Relaxed crystal structures

Ba2HfTaO6 (Fm-3m), relaxed in r2SCAN:
{"group": "Fm-3m", "cell": {"a": 8.266}, "sites": [["Ba", "8c", 0.25, 0.25, 0.25], ["Ta", "4a", 0, 0, 0], ["Hf", "4b", 0.5, 0.5, 0.5], ["O", "24e", 0.2457, 0, 0]]}

Ba2TiTaO6 (Fm-3m), relaxed in r2SCAN:
{"group": "Fm-3m", "cell": {"a": 8.104}, "sites": [["Ba", "8c", 0.25, 0.25, 0.25], ["Ta", "4a", 0, 0, 0], ["Ti", "4b", 0.5, 0.5, 0.5], ["O", "24e", 0.2488, 0, 0]]}

Ba2TiTaO6 (Fm-3m), relaxed in PBEsol:
{"group": "Fm-3m", "cell": {"a": 8.051}, "sites": [["Ba", "8c", 0.25, 0.25, 0.25], ["Ta", "4a", 0, 0, 0], ["Ti", "4b", 0.5, 0.5, 0.5], ["O", "24e", 0.25, 0, 0]]}

KBa3Ti2Ta2O12 (P-4m2), relaxed in r2SCAN:
{"group": "P-4m2", "cell": {"a": 5.688, "c": 8.05}, "sites": [["K", "1a", 0, 0, 0], ["Ba", "1b", 0.5, 0.5, 0], ["Ba", "1c", 0.5, 0.5, 0.5], ["Ba", "1d", 0, 0, 0.5], ["Ti", "2g", 0, 0.5, 0.2474], ["Ta", "2g", 0, 0.5, 0.7544], ["O", "2g", 0, 0.5, 1.0004], ["O", "2g", 0, 0.5, 0.5007], ["O", "8l", 0.252, 0.2515, 0.2512]]}

KBa2SrTi2Ta2O12 (P-4m2), relaxed in r2SCAN:
{"group": "P-4m2", "cell": {"a": 5.664, "c": 8.003}, "sites": [["K", "1a", 0, 0, 0], ["Ba", "1b", 0.5, 0.5, 0], ["Sr", "1c", 0.5, 0.5, 0.5], ["Ba", "1d", 0, 0, 0.5], ["Ti", "2g", 0, 0.5, 0.2505], ["Ta", "2g", 0, 0.5, 0.7525], ["O", "2g", 0, 0.5, -0.0002], ["O", "2g", 0, 0.5, 0.4995], ["O", "8l", 0.2538, 0.2538, 0.2554]]}

Ba2SnTaO6 (Fm-3m), relaxed in r2SCAN:
{"group": "Fm-3m", "cell": {"a": 8.428}, "sites": [["Ba", "8c", 0.25, 0.25, 0.25], ["Ta", "4a", 0, 0, 0], ["Sn", "4b", 0.5, 0.5, 0.5], ["O", "24e", 0.2362, 0, 0]]}

Ba2MgTaO6 (Fm-3m), relaxed in r2SCAN:
{"group": "Fm-3m", "cell": {"a": 8.199}, "sites": [["Ba", "8c", 0.25, 0.25, 0.25], ["Ta", "4a", 0, 0, 0], ["Mg", "4b", 0.5, 0.5, 0.5], ["O", "24e", 0.2428, 0, 0]]}

KBa2SrTi2Ta2O12 (R-3m), relaxed in r2SCAN:
{"group": "R-3m", "cell": {"a": 5.668, "c": 27.76}, "sites": [["K", "3a", 0, 0, 0], ["Sr", "3b", 0, 0, 0.5], ["Ba", "6c", 0, 0, 0.2486], ["Ti", "6c", 0, 0, 0.1271], ["Ta", "6c", 0, 0, 0.3765], ["O", "9e", 0.5, 0, 0], ["O", "9d", 0.5, 0, 0.5], ["O", "18h", 0.4966, 0.5034, 0.2487]]}

KBa2SrTi2Ta2O12 (P63/mmc), relaxed in r2SCAN:
{"group": "P6_3/mmc", "cell": {"a": 5.742, "c": 18.508}, "sites": [["K", "2a", 0, 0, 0], ["Sr", "2d", "1/3", "2/3", 0.75], ["Ba", "4f", "1/3", "2/3", 0.1366], ["Ta", "4f", "1/3", "2/3", 0.9378], ["Ti", "4e", 0, 0, 0.1829], ["O", "6g", 0.5, 0, 0], ["O", "6h", 0.155, 0.31, 0.25], ["O", "12k", 0.8278, 0.6556, 0.1246]]}
